Relaxed point defects in GeSe2 (I-42d)

Each is one defect in a periodic cell, named by the atoms that it adds and removes. Nearby atoms may have rearranged, and its site needn't be the most stable one. Unless it was free, the lattice is the bulk crystal's, which may come from another functional.

One interstitial H atom (Ge16HSe32, charge +1), loosely relaxed in r2SCAN+rVV10:
49
Lattice="-11.5919 0 0 0 -11.5919 0 -5.7959 -5.7959 9.6313" pbc="T T T"
Ge -5.775 -11.58 0.009
Ge -5.77 -5.817 0.01
H -9.998 -9.127 0.203
Se -4.331 -10.142 1.215
Se -1.455 -7.283 1.172
Se -7.214 -7.245 1.234
Se -10.146 -4.372 1.184
Se -4.339 -4.354 1.195
Se -7.217 -1.461 1.176
Se -1.438 -1.432 1.204
Se -10.174 -10.17 1.252
Ge -5.776 -8.705 2.422
Ge -11.592 -2.929 2.385
Ge -5.779 -2.9 2.388
Ge -11.656 -8.605 2.526
Se -10.18 -13.051 3.588
Se -4.323 -13.064 3.598
Se -7.219 -10.145 3.632
Se -4.315 -7.278 3.634
Se -10.079 -7.233 3.598
Se -13.043 -4.367 3.576
Se -7.248 -4.318 3.591
Se -13.011 -10.155 3.655
Ge -8.687 -14.463 4.788
Ge -8.664 -8.707 4.836
Ge -2.885 -2.922 4.793
Ge -14.492 -8.719 4.859
Se -13.023 -13.087 6.01
Se -7.253 -13.022 5.992
Se -4.325 -10.206 6.026
Se -10.134 -10.127 6.03
Se -13.021 -7.291 6.048
Se -7.236 -7.219 5.997
Se -4.325 -4.373 5.998
Se -10.137 -4.319 5.994
Ge -14.456 -11.65 7.219
Ge -8.698 -11.596 7.216
Ge -14.451 -5.795 7.196
Ge -8.7 -5.778 7.174
Se -13.038 -15.947 8.436
Se -7.211 -15.941 8.379
Se -16.027 -13.066 8.35
Se -10.131 -13.047 8.418
Se -13.055 -10.202 8.45
Se -7.254 -10.154 8.427
Se -15.871 -7.269 8.419
Se -10.118 -7.205 8.416
Ge -5.837 -5.889 9.507
Ge -5.81 -11.594 9.619

One interstitial H atom (Ge16HSe32, charge -1), relaxed in r2SCAN+rVV10:
49
Lattice="-11.5919 0 0 0 -11.5919 0 -5.7959 -5.7959 9.6313" pbc="T T T"
Ge -11.44 -11.483 0.386
Se -9.848 -9.702 1.028
Se -7.313 -7.318 1.117
Se -1.774 -1.778 1.128
Se -4.387 -10.165 1.2
Se -1.382 -7.203 1.187
Se -4.413 -4.405 1.197
Se -10.222 -4.34 1.165
H -2.725 -2.972 1.215
Se -7.244 -1.47 1.176
Ge -11.407 -8.581 2.344
Ge -5.829 -8.69 2.373
Ge -11.782 -3.012 2.383
Ge -5.828 -2.919 2.404
Se -12.92 -10.109 3.415
Se -10.274 -13.106 3.475
Se -4.305 -7.25 3.489
Se -7.311 -4.364 3.549
Se -4.418 -13.111 3.683
Se -7.23 -10.088 3.671
Se -10.136 -7.138 3.735
Se -13.046 -4.463 3.765
Ge -2.811 -8.702 4.651
Ge -8.786 -2.911 4.731
Ge -2.933 -2.966 4.85
Ge -8.676 -8.62 4.859
Se -7.338 -13.008 5.862
Se -4.287 -10.101 5.857
Se -13.035 -7.278 5.934
Se -13.066 -13.035 5.955
Se -10.157 -10.103 5.993
Se -7.21 -7.239 6.096
Se -10.099 -4.37 6.059
Se -4.364 -4.372 6.086
Ge -14.49 -11.544 7.117
Ge -8.75 -11.613 7.151
Ge -14.519 -5.891 7.222
Ge -8.568 -5.702 7.315
Se -12.997 -16.006 8.321
Se -15.948 -12.987 8.28
Se -7.234 -10.186 8.278
Se -10.155 -13.049 8.402
Se -13.06 -10.14 8.383
Se -10.097 -7.205 8.401
Se -7.114 -15.907 8.482
Se -15.896 -7.178 8.557
Ge -5.798 -11.587 9.539
Ge -11.661 -11.633 9.584
Ge -11.594 -5.819 9.602

One interstitial H atom (Ge16HSe32, atomic moments summing to 0.6 μB), relaxed in r2SCAN+rVV10:
49
Lattice="-11.5919 0 0 0 -11.5919 0 -5.7959 -5.7959 9.6313" pbc="T T T"
Ge -11.509 -11.455 0.068
H -2.476 -2.84 0.928
Se -9.98 -9.875 1.076
Se -4.364 -10.16 1.2
Se -7.253 -7.275 1.16
Se -1.431 -7.208 1.172
Se -4.39 -4.4 1.23
Se -10.213 -4.327 1.154
Se -7.242 -1.47 1.192
Se -1.689 -1.617 1.322
Ge -11.503 -8.609 2.345
Ge -5.795 -8.687 2.385
Ge -5.828 -2.924 2.416
Ge -11.702 -3.025 2.453
Se -10.242 -13.089 3.529
Se -12.944 -10.117 3.493
Se -7.234 -10.095 3.629
Se -4.301 -7.262 3.553
Se -10.136 -7.174 3.642
Se -7.312 -4.363 3.57
Se -4.423 -13.104 3.69
Se -13.073 -4.457 3.733
Ge -14.432 -8.719 4.726
Ge -8.693 -8.644 4.811
Ge -8.755 -2.906 4.764
Ge -2.932 -2.95 4.855
Se -7.312 -13.017 5.916
Se -4.304 -10.141 5.918
Se -13.057 -13.059 5.99
Se -10.162 -10.112 5.968
Se -13.025 -7.304 5.995
Se -7.24 -7.233 6.038
Se -10.147 -4.345 6.03
Se -4.357 -4.392 6.059
Ge -14.482 -11.575 7.164
Ge -8.736 -11.582 7.152
Ge -14.495 -5.871 7.21
Ge -8.653 -5.745 7.234
Se -7.212 -10.166 8.29
Se -13.022 -16.002 8.373
Se -7.222 -15.878 8.401
Se -15.935 -13.014 8.352
Se -10.137 -13.025 8.401
Se -13.049 -10.146 8.401
Se -10.105 -7.217 8.421
Se -15.949 -7.221 8.464
Ge -11.62 -11.612 9.593
Ge -5.807 -11.594 9.557
Ge -11.592 -5.815 9.628

One interstitial Ag atom (AgGe16Se32, charge +1), relaxed in r2SCAN+rVV10:
49
Lattice="-11.5919 0 0 0 -11.5919 0 -5.7959 -5.7959 9.6313" pbc="T T T"
Se -1.417 -7.43 0.941
Se -4.368 -4.164 0.894
Se -10.167 -10.198 1.209
Se -4.319 -10.104 1.191
Se -7.196 -7.178 1.169
Se -10.187 -4.419 1.162
Se -1.464 -1.49 1.173
Se -7.232 -1.39 1.169
Ag -2.905 -5.77 2.336
Ge -11.567 -2.901 2.349
Ge -5.805 -2.874 2.332
Ge -11.587 -8.721 2.387
Ge -5.812 -8.689 2.354
Se -10.092 -13.067 3.52
Se -4.288 -13.096 3.531
Se -7.276 -10.118 3.532
Se -7.213 -4.368 3.505
Se -13.101 -10.105 3.573
Se -10.17 -7.231 3.551
Se -4.499 -7.272 3.786
Se -12.861 -4.321 3.796
Ge -8.636 -2.908 4.727
Ge -8.723 -8.686 4.754
Ge -2.914 -2.915 4.837
Ge -14.478 -8.68 4.862
Se -7.21 -13.023 5.911
Se -10.16 -10.157 5.928
Se -13.058 -13.024 5.971
Se -4.361 -10.146 5.986
Se -7.282 -7.269 5.981
Se -13.029 -7.227 6.035
Se -4.354 -4.372 6.016
Se -10.083 -4.323 5.955
Ge -8.696 -11.611 7.094
Ge -14.507 -11.593 7.171
Ge -14.488 -5.792 7.244
Ge -8.681 -5.785 7.172
Se -10.135 -13.06 8.31
Se -7.282 -10.17 8.345
Se -7.206 -15.978 8.377
Se -13.047 -15.906 8.407
Se -15.928 -13.058 8.364
Se -13.053 -10.155 8.357
Se -15.918 -7.267 8.422
Se -10.157 -7.178 8.382
Ge -11.575 -11.606 9.49
Ge -5.807 -11.603 9.51
Ge -11.579 -17.326 9.606
Ge -5.8 -5.839 9.606

One interstitial Ag atom (AgGe16Se32, charge -1), loosely relaxed in r2SCAN+rVV10:
49
Lattice="-11.5919 0 0 0 -11.5919 0 -5.7959 -5.7959 9.6313" pbc="T T T"
Ge -11.264 -5.716 0.035
Ge -11.618 -11.627 0.076
Se -1.232 -7.225 1.04
Ag -2.164 -3.668 0.993
Se -10.101 -10.124 1.138
Se -7.248 -1.395 1.097
Se -4.345 -10.143 1.22
Se -7.29 -7.356 1.156
Se -4.665 -4.444 1.16
Se -10.055 -4.239 1.344
Se -1.327 -1.25 1.592
Ge -11.494 -8.659 2.371
Ge -5.927 -2.858 2.393
Ge -5.794 -8.703 2.473
Ge -11.478 -2.861 3.01
Se -4.236 -7.128 3.448
Se -13.511 -4.812 3.437
Se -4.327 -13.163 3.55
Se -9.647 -12.732 3.555
Se -7.333 -10.219 3.552
Se -12.974 -10.035 3.595
Se -10.095 -7.242 3.647
Se -7.233 -4.28 3.716
Ge -2.867 -8.585 4.735
Ge -3.003 -3.198 4.704
Ge -8.652 -8.72 4.815
Ge -8.597 -14.308 4.882
Se -13.04 -13.219 5.699
Se -4.288 -10.19 5.761
Se -7.195 -7.221 5.945
Se -10.091 -4.264 5.982
Se -13.075 -7.278 6.14
Se -10.056 -10.08 6.16
Se -4.435 -4.344 6.207
Se -7.12 -13.083 6.273
Ge -14.433 -11.696 6.926
Ge -8.658 -5.766 7.154
Ge -8.602 -11.562 7.291
Ge -14.543 -5.825 7.294
Se -13.038 -10.243 8.163
Se -15.787 -13.032 8.312
Se -6.967 -10.141 8.333
Se -10.099 -7.223 8.349
Se -13.027 -15.967 8.411
Se -7.217 -15.974 8.433
Se -10.028 -13.021 8.509
Se -15.944 -7.28 8.536
Ge -11.76 -11.716 9.486
Ge -11.522 -5.78 9.59

One interstitial Ag atom (AgGe16Se32, atomic moments summing to 0.6 μB), relaxed in r2SCAN+rVV10:
49
Lattice="-11.5919 0 0 0 -11.5919 0 -5.7959 -5.7959 9.6313" pbc="T T T"
Ge -11.447 -5.786 0.038
Ge -11.614 -0.041 0.047
Se -10.162 -10.118 1.149
Se -1.385 -7.221 1.146
Se -7.104 -1.536 1.146
Se -4.255 -10.195 1.207
Se -7.184 -7.311 1.191
Se -10.143 -4.28 1.257
Se -4.33 -4.543 1.399
Se -1.39 -1.313 1.512
Ge -5.733 -8.756 2.424
Ge -11.561 -8.665 2.393
Ge -5.72 -2.909 2.483
Ge -11.555 -2.945 2.723
Se -9.86 -12.886 3.549
Se -7.278 -10.232 3.522
Se -12.967 -10.086 3.65
Se -10.094 -7.251 3.592
Se -4.263 -7.261 3.589
Se -13.283 -4.544 3.598
Se -7.18 -4.337 3.648
Se -4.299 -13.082 3.711
Ge -8.65 -8.742 4.74
Ge -8.604 -14.409 4.797
Ge -14.445 -8.679 4.846
Ge -14.489 -3.015 4.892
Se -7.185 -7.278 5.914
Se -10.084 -4.319 5.92
Se -12.968 -13.135 5.998
Se -4.264 -10.214 5.97
Se -7.148 -13.099 6.124
Se -10.075 -10.115 6.05
Se -13.058 -7.265 6.133
Se -4.382 -4.339 6.185
Ge -8.641 -5.806 7.074
Ge -14.39 -11.642 7.182
Ge -8.62 -11.594 7.188
Ge -14.518 -5.821 7.314
Se -7.003 -10.18 8.242
Se -10.25 -7.219 8.155
Se -7.267 -16.025 8.42
Se -15.827 -13.046 8.432
Se -12.981 -10.177 8.412
Se -13.043 -15.97 8.495
Se -10.029 -13.014 8.452
Se -15.927 -7.293 8.538
Ge -11.522 -17.382 9.626
Ge -11.572 -11.642 9.623
Ag -8.632 -8.668 9.63

One interstitial Mg atom (Ge16MgSe32, charge +2), relaxed in r2SCAN+rVV10:
49
Lattice="-11.5919 0 0 0 -11.5919 0 -5.7959 -5.7959 9.6313" pbc="T T T"
Se -1.375 -7.402 0.994
Se -4.415 -4.193 0.978
Se -4.365 -10.11 1.13
Se -1.426 -1.479 1.136
Se -7.256 -1.414 1.131
Se -10.142 -10.179 1.152
Se -7.268 -7.174 1.187
Se -10.122 -4.424 1.214
Ge -5.874 -8.728 2.299
Ge -11.508 -2.853 2.313
Ge -11.556 -8.786 2.419
Mg -2.885 -5.785 2.365
Ge -5.834 -2.809 2.386
Se -4.282 -13.025 3.521
Se -13.109 -10.182 3.533
Se -7.268 -10.153 3.55
Se -10.102 -13.031 3.564
Se -10.171 -7.274 3.58
Se -7.212 -4.314 3.562
Se -4.488 -7.325 3.725
Se -12.882 -4.263 3.747
Ge -8.655 -14.464 4.788
Ge -2.937 -14.446 4.841
Ge -14.461 -8.748 4.832
Ge -8.709 -8.717 4.78
Se -13.038 -7.225 5.938
Se -4.367 -4.379 5.934
Se -13.041 -13.031 5.994
Se -7.206 -13.023 5.99
Se -10.148 -10.16 5.986
Se -4.363 -10.158 5.99
Se -7.275 -7.264 5.968
Se -10.103 -4.323 5.965
Ge -14.495 -11.587 7.176
Ge -8.685 -11.598 7.161
Ge -14.498 -5.801 7.175
Ge -8.689 -5.793 7.164
Se -13.042 -10.135 8.349
Se -7.22 -15.971 8.365
Se -13.062 -15.929 8.351
Se -15.91 -13.047 8.38
Se -10.115 -13.048 8.399
Se -7.264 -10.146 8.413
Se -15.926 -7.271 8.355
Se -10.158 -7.21 8.358
Ge -11.632 -11.621 9.511
Ge -5.748 -11.566 9.531
Ge -11.603 -5.768 9.551
Ge -5.779 -5.825 9.554

One interstitial Mg atom (Ge16MgSe32), relaxed in r2SCAN+rVV10:
49
Lattice="-11.5919 0 0 0 -11.5919 0 -5.7959 -5.7959 9.6313" pbc="T T T"
Ge -5.975 -11.458 0.042
Ge -11.418 -5.929 0.054
Ge -11.539 -11.417 0.335
Ge -5.857 -5.942 0.303
Se -4.132 -4.181 1.085
Se -1.681 -1.615 1.103
Se -7.258 -1.5 1.138
Se -9.768 -9.735 1.199
Se -7.614 -7.637 1.176
Se -10.137 -4.302 1.164
Se -4.516 -10.166 1.338
Se -1.284 -7.245 1.328
Ge -11.75 -2.984 2.324
Ge -5.649 -2.812 2.297
Ge -6.03 -8.742 2.517
Ge -11.348 -8.628 2.529
Se -7.155 -4.355 3.34
Se -10.213 -13.062 3.378
Se -12.909 -10.111 3.561
Se -4.441 -7.284 3.553
Se -4.369 -13 3.691
Se -13.035 -4.404 3.707
Se -7.232 -10.178 3.975
Se -10.144 -7.181 3.974
Ge -8.668 -2.909 4.507
Ge -2.888 -8.7 4.714
Ge -2.911 -2.911 4.825
Ge -8.69 -8.682 5.053
Se -7.282 -13.109 5.791
Se -10.068 -4.269 5.825
Se -13.019 -13.068 5.988
Se -4.257 -10.172 5.958
Se -13.134 -7.225 5.962
Se -4.392 -4.331 6.002
Se -10.098 -10.055 6.439
Se -7.272 -7.321 6.443
Ge -8.77 -11.909 7.208
Ge -14.391 -11.57 7.211
Ge -14.607 -5.832 7.218
Ge -8.606 -5.478 7.229
Se -6.998 -10.537 8.13
Se -10.371 -6.861 8.142
Se -13.123 -15.901 8.3
Se -15.841 -13.087 8.341
Se -12.966 -10.241 8.499
Se -16.013 -7.132 8.543
Se -7.26 -15.771 8.592
Se -10.12 -13.18 8.594
Mg -8.681 -8.699 8.766

One interstitial Mg atom (Ge16MgSe32, charge +1, atomic moments summing to 0.6 μB), loosely relaxed in r2SCAN+rVV10:
49
Lattice="-11.5919 0 0 0 -11.5919 0 -5.7959 -5.7959 9.6313" pbc="T T T"
Ge -11.35 -5.758 0.041
Ge -5.806 -0.055 0.025
Mg -2.723 -3.029 0.674
Se -1.265 -7.229 1.124
Se -7.318 -1.522 1.097
Se -4.385 -10.184 1.208
Se -10.019 -10.091 1.156
Se -7.305 -7.349 1.164
Se -9.939 -4.316 1.198
Se -4.666 -4.567 1.355
Se -1.064 -1.312 1.515
Ge -11.486 -8.688 2.393
Ge -5.81 -8.719 2.421
Ge -5.981 -2.885 2.477
Ge -11.297 -3.006 2.755
Se -13.423 -4.424 3.163
Se -4.368 -13.067 3.47
Se -4.328 -7.244 3.543
Se -7.225 -10.181 3.644
Se -12.97 -10.114 3.561
Se -10.077 -7.253 3.643
Se -9.781 -12.877 3.734
Se -7.25 -4.341 3.79
Ge -2.848 -8.67 4.725
Ge -2.954 -2.995 4.669
Ge -8.649 -8.714 4.836
Ge -8.607 -14.415 5.01
Se -13.02 -13.141 5.804
Se -4.273 -10.174 5.875
Se -13.017 -7.216 5.943
Se -7.193 -7.28 6.043
Se -4.351 -4.334 6.031
Se -10.091 -10.112 6.101
Se -10.086 -4.362 6.111
Se -7.142 -13.062 6.293
Ge -14.439 -11.666 7.028
Ge -14.461 -5.8 7.154
Ge -8.668 -11.565 7.296
Ge -8.608 -5.826 7.26
Se -13.021 -10.212 8.242
Se -15.854 -13.035 8.334
Se -12.967 -16.007 8.374
Se -15.888 -7.251 8.372
Se -7.21 -15.965 8.499
Se -10.062 -13.057 8.497
Se -7.11 -10.112 8.457
Se -10.068 -7.315 8.493
Ge -11.744 -11.728 9.493
Ge -17.239 -17.354 9.605

One interstitial Al atom (AlGe16Se32, charge +3), relaxed in r2SCAN+rVV10:
49
Lattice="-11.5919 0 0 0 -11.5919 0 -5.7959 -5.7959 9.6313" pbc="T T T"
Ge -5.826 -11.569 0.077
Ge -11.542 -5.813 0.086
Se -10.185 -10.205 1.233
Se -4.323 -10.151 1.201
Se -7.211 -7.191 1.224
Se -1.461 -7.226 1.207
Se -10.14 -4.276 1.188
Se -7.227 -1.517 1.172
Se -4.322 -4.394 1.331
Se -1.47 -1.42 1.332
Ge -11.593 -8.679 2.409
Ge -5.792 -8.705 2.399
Ge -11.581 -2.995 2.533
Ge -5.795 -2.803 2.526
Se -10.171 -13.05 3.638
Se -7.266 -10.158 3.551
Se -13.02 -10.115 3.62
Se -4.36 -7.273 3.615
Se -10.124 -7.229 3.568
Se -7.215 -4.332 3.623
Se -4.299 -12.995 3.668
Se -13.082 -4.399 3.669
Ge -8.685 -8.69 4.74
Ge -2.906 -8.699 4.815
Ge -8.689 -2.895 4.812
Ge -14.48 -14.486 4.889
Se -7.25 -13.016 5.997
Se -4.332 -10.174 6.002
Se -10.185 -10.093 5.96
Se -7.19 -7.286 5.962
Se -13.079 -7.243 6.022
Se -10.137 -4.374 5.978
Se -13.017 -13.053 6.066
Se -4.356 -4.322 6.067
Ge -8.784 -11.599 7.095
Ge -8.601 -5.783 7.086
Ge -14.476 -11.589 7.219
Ge -14.506 -5.798 7.229
Se -7.199 -10.128 8.298
Se -10.179 -7.26 8.291
Se -12.974 -15.975 8.39
Se -7.318 -15.946 8.444
Se -15.987 -13.006 8.401
Se -10.069 -13.03 8.446
Se -13.025 -10.124 8.418
Se -15.955 -7.257 8.432
Ge -11.611 -11.63 9.546
Al -8.692 -8.7 9.625
Ge -5.786 -5.754 9.551

One interstitial Al atom (AlGe16Se32, charge +1), loosely relaxed in r2SCAN+rVV10:
49
Lattice="-11.5919 0 0 0 -11.5919 0 -5.7959 -5.7959 9.6313" pbc="T T T"
Ge -11.543 -5.745 0.024
Ge -5.827 -0.051 0.008
Ge -5.987 -5.968 0.224
Ge -11.403 -11.408 0.274
Se -9.734 -9.706 1.093
Se -7.642 -7.649 1.075
Se -4.445 -10.194 1.221
Se -1.344 -7.193 1.229
Se -10.177 -4.233 1.184
Se -7.214 -1.544 1.169
Se -4.249 -4.331 1.3
Se -1.594 -1.491 1.292
Ge -6.025 -8.812 2.381
Ge -11.351 -8.563 2.386
Ge -11.69 -2.972 2.494
Ge -5.722 -2.82 2.487
Se -12.9 -10.082 3.38
Se -4.443 -7.322 3.385
Se -10.179 -13.053 3.545
Se -7.196 -4.356 3.533
Se -4.368 -12.997 3.782
Se -7.251 -10.238 3.821
Se -10.14 -7.146 3.838
Se -13.028 -4.406 3.799
Ge -2.88 -8.703 4.57
Ge -8.688 -2.911 4.723
Ge -14.492 -14.495 4.93
Ge -8.688 -8.691 4.89
Se -4.244 -10.155 5.848
Se -13.141 -7.215 5.824
Se -7.326 -13.019 5.959
Se -10.046 -4.378 6
Se -13.003 -13.059 6.079
Se -10.232 -10.077 6.084
Se -7.142 -7.301 6.076
Se -4.389 -4.293 6.126
Ge -8.908 -11.703 7.169
Ge -14.416 -11.51 7.179
Ge -14.574 -5.884 7.184
Ge -8.461 -5.691 7.187
Se -12.919 -16.095 8.222
Se -16.045 -12.899 8.241
Se -7.247 -10.175 8.225
Se -10.138 -7.232 8.215
Se -13.038 -10.166 8.511
Se -15.937 -7.206 8.541
Se -7.223 -15.886 8.557
Se -10.137 -13.076 8.572
Al -8.706 -8.717 9.559

One interstitial Al atom (AlGe16Se32, charge -1), loosely relaxed in r2SCAN+rVV10:
49
Lattice="-11.5919 0 0 0 -11.5919 0 -5.7959 -5.7959 9.6313" pbc="T T T"
Al -2.866 -5.712 0.033
Ge -11.474 -11.51 0.179
Ge -5.917 -0.13 0.211
Se -7.254 -7.453 0.892
Se -10.051 -4.144 0.945
Se -4.437 -10.151 1.216
Se -1.273 -7.002 1.179
Se -4.554 -4.576 1.208
Se -1.359 -1.465 1.217
Se -10.086 -10.225 1.536
Se -7.329 -1.379 1.584
Ge -5.831 -8.656 2.376
Ge -11.554 -2.966 2.362
Ge -11.383 -8.914 3.225
Se -9.705 -6.663 3.269
Se -7.675 -4.966 3.317
Ge -6.041 -2.719 3.272
Se -13.413 -10.284 3.435
Se -4.031 -12.895 3.486
Se -4.409 -7.206 3.595
Se -13.035 -4.396 3.553
Se -7.349 -9.859 3.744
Se -10.074 -13.364 3.763
Ge -14.357 -14.414 4.757
Ge -3.015 -8.756 4.751
Ge -8.676 -8.135 4.789
Ge -8.764 -3.497 4.802
Se -7.035 -13.739 5.632
Se -10.406 -9.51 5.627
Se -13.111 -7.319 5.93
Se -12.908 -13.019 6.041
Se -4.236 -4.245 5.993
Se -4.422 -10.113 6.088
Ge -8.594 -11.468 6.264
Se -7.197 -7.145 6.335
Se -10.237 -4.479 6.352
Ge -14.48 -11.609 7.094
Ge -14.474 -5.806 7.158
Ge -8.714 -5.816 7.567
Se -9.946 -12.862 8.123
Se -7.262 -10.149 8.249
Se -15.954 -13.041 8.29
Se -13.075 -10.168 8.347
Se -13.009 -16.078 8.441
Se -15.971 -7.146 8.379
Se -7.289 -15.908 8.752
Se -10.122 -7.325 8.757
Ge -11.659 -11.702 9.429
Ge -17.249 -11.479 9.477

One interstitial Al atom (AlGe16Se32, charge -2, atomic moments summing to 0.7 μB), loosely relaxed in r2SCAN+rVV10:
49
Lattice="-11.5919 0 0 0 -11.5919 0 -5.7959 -5.7959 9.6313" pbc="T T T"
Ge -5.931 -5.959 0.016
Al -11.358 -2.772 -0.001
Ge -5.802 -11.562 0.123
Ge -11.292 -5.968 0.51
Se -9.507 -3.835 0.867
Se -1.726 -7.605 0.991
Se -7.346 -1.505 1.104
Se -10.244 -10.078 1.184
Se -4.497 -4.442 1.173
Se -1.249 -1.394 1.189
Se -4.358 -10.043 1.268
Se -7.369 -7.218 1.411
Ge -11.841 -8.727 2.359
Ge -5.902 -2.926 2.383
Ge -5.86 -8.687 2.507
Se -13.113 -4.371 3.124
Ge -10.549 -4.112 3.193
Se -4.363 -13.06 3.446
Se -10.307 -7.289 3.521
Se -7.326 -10.153 3.647
Se -10.215 -13.239 3.693
Se -13.048 -10.237 3.721
Se -4.406 -7.287 3.762
Se -7.228 -4.236 3.847
Ge -2.77 -2.949 4.492
Ge -8.91 -8.771 4.785
Ge -14.504 -8.768 4.859
Ge -8.612 -14.212 5.045
Se -13.035 -13.062 5.768
Se -7.453 -7.257 5.898
Se -4.188 -4.302 5.862
Se -10.319 -10.136 6.045
Se -4.352 -10.168 6.078
Se -13.015 -7.346 6.097
Se -10.145 -4.161 6.175
Se -7.307 -12.795 6.333
Ge -14.366 -5.717 7.12
Ge -14.543 -11.803 7.163
Ge -8.802 -5.805 7.214
Ge -8.935 -11.476 7.597
Se -4.809 -6.864 7.987
Se -12.968 -10.351 8.22
Se -7.522 -15.766 8.359
Se -10.433 -13.258 8.401
Se -13.058 -15.919 8.488
Se -15.823 -13.198 8.488
Se -6.682 -10.286 8.486
Se -10.2 -7.214 8.486
Ge -6.021 -17.09 9.583

One interstitial Al atom (AlGe16Se32, atomic moments summing to 0.6 μB), loosely relaxed in r2SCAN+rVV10:
49
Lattice="-11.5919 0 0 0 -11.5919 0 -5.7959 -5.7959 9.6313" pbc="T T T"
Ge -5.871 -5.791 0.049
Al -0.026 -2.783 0.018
Ge -5.853 -11.612 0.064
Ge -11.281 -6.126 0.234
Se -9.866 -4.068 0.824
Se -10.187 -10.111 1.207
Se -4.416 -10.117 1.231
Se -1.59 -7.474 1.188
Se -7.306 -7.248 1.248
Se -4.459 -4.321 1.237
Se -7.345 -1.466 1.211
Se -1.408 -1.306 1.153
Ge -11.72 -8.781 2.439
Ge -5.85 -8.681 2.457
Ge -5.883 -2.864 2.467
Se -13.234 -4.386 3.227
Ge -10.739 -4.168 3.318
Se -10.27 -13.297 3.605
Se -4.378 -13.024 3.612
Se -7.293 -10.143 3.645
Se -10.269 -7.31 3.623
Se -4.373 -7.263 3.65
Se -13.043 -10.256 3.724
Se -7.246 -4.264 3.813
Ge -2.807 -2.933 4.629
Ge -2.926 -8.753 4.804
Ge -8.782 -8.719 4.815
Ge -8.656 -14.277 4.952
Se -12.975 -13.08 5.863
Se -4.265 -4.344 5.914
Se -13.034 -7.341 6.041
Se -7.401 -7.225 6.015
Se -7.213 -12.842 6.136
Se -4.331 -10.166 6.061
Se -10.214 -10.146 6.079
Se -10.176 -4.091 6.231
Ge -14.467 -11.735 7.141
Ge -14.39 -5.753 7.095
Ge -8.819 -5.744 7.244
Ge -8.775 -11.52 7.315
Se -16.352 -6.94 8.101
Se -7.404 -15.743 8.288
Se -15.837 -13.255 8.273
Se -13.001 -10.243 8.285
Se -6.897 -10.403 8.446
Se -13.096 -15.959 8.476
Se -10.203 -7.224 8.455
Se -10.097 -13.002 8.581
Ge -5.99 -17.082 9.583

One interstitial Al atom (AlGe16Se32, charge +2, atomic moments summing to 0.6 μB), loosely relaxed in r2SCAN+rVV10:
49
Lattice="-11.5919 0 0 0 -11.5919 0 -5.7959 -5.7959 9.6313" pbc="T T T"
Ge -5.902 -5.908 0.003
Al -2.922 -2.941 0.013
Ge -5.801 -0.032 0.047
Ge -11.464 -11.464 0.075
Ge -11.564 -5.768 0.065
Se -9.975 -9.881 1.112
Se -7.363 -7.399 1.15
Se -4.349 -10.191 1.209
Se -1.437 -7.175 1.236
Se -10.169 -4.253 1.193
Se -7.214 -1.524 1.188
Se -4.323 -4.406 1.336
Se -1.554 -1.465 1.317
Ge -5.859 -8.763 2.386
Ge -11.506 -8.614 2.384
Ge -11.658 -2.979 2.509
Ge -5.77 -2.823 2.524
Se -12.969 -10.112 3.498
Se -4.377 -7.294 3.514
Se -10.187 -13.057 3.585
Se -7.22 -4.347 3.595
Se -7.252 -10.195 3.66
Se -10.132 -7.186 3.682
Se -4.35 -13.006 3.752
Se -13.056 -4.4 3.759
Ge -2.874 -8.706 4.704
Ge -8.681 -8.687 4.791
Ge -8.705 -2.904 4.773
Ge -14.488 -14.491 4.926
Se -4.301 -10.139 5.931
Se -13.069 -7.237 5.909
Se -7.3 -13.015 5.982
Se -10.205 -10.079 6.003
Se -7.166 -7.293 6.002
Se -10.096 -4.384 6.004
Se -13.015 -13.042 6.081
Se -4.357 -4.321 6.115
Ge -8.849 -11.638 7.128
Ge -8.529 -5.752 7.143
Ge -14.473 -11.547 7.192
Ge -14.5 -5.851 7.201
Se -12.931 -16.04 8.328
Se -16.037 -12.94 8.329
Se -7.239 -10.141 8.267
Se -10.153 -7.278 8.262
Se -7.244 -15.912 8.466
Se -10.115 -13.071 8.476
Se -13.06 -10.144 8.471
Se -15.915 -7.225 8.481

One interstitial Al atom (AlGe16Se32, charge -3), loosely relaxed in r2SCAN+rVV10:
49
Lattice="-11.5919 0 0 0 -11.5919 0 -5.7959 -5.7959 9.6313" pbc="T T T"
Al -11.222 -2.783 0.042
Ge -5.814 -11.551 0.203
Ge -11.239 -5.94 0.491
Se -1.66 -7.521 0.991
Se -4.543 -4.471 1.029
Se -9.372 -3.827 0.968
Se -7.446 -1.616 0.998
Se -10.206 -10.035 1.178
Se -1.144 -1.403 1.225
Se -4.331 -9.961 1.26
Se -7.41 -7.179 1.477
Ge -5.972 -3.004 2.299
Ge -11.81 -8.703 2.366
Ge -5.863 -8.666 2.504
Se -13.108 -4.359 3.129
Se -4.426 -13.097 3.311
Ge -10.532 -4.106 3.257
Se -10.279 -7.298 3.562
Se -13.076 -10.219 3.662
Se -7.306 -10.15 3.656
Se -4.411 -7.25 3.747
Se -10.201 -13.24 3.763
Se -7.209 -4.229 3.899
Ge -2.842 -2.947 4.425
Ge -8.91 -8.807 4.836
Ge -2.92 -8.747 4.827
Ge -8.578 -14.181 5.118
Se -13.112 -13.038 5.667
Se -4.208 -4.314 5.834
Se -7.423 -7.282 5.921
Se -10.341 -10.162 6.02
Se -4.378 -10.137 6.04
Se -13.015 -7.345 6.082
Se -10.105 -4.189 6.192
Se -7.369 -12.755 6.451
Ge -14.587 -11.8 7.105
Ge -14.339 -5.68 7.103
Ge -8.775 -5.835 7.247
Ge -9.059 -11.481 7.805
Se -16.319 -6.877 8.027
Se -13.011 -10.369 8.165
Se -10.671 -13.38 8.276
Se -12.996 -15.897 8.438
Se -7.474 -15.792 8.372
Se -15.822 -13.21 8.446
Se -10.182 -7.191 8.536
Se -6.623 -10.217 8.573
Ge -5.962 -17.1 9.597
Ge -11.804 -11.835 9.578
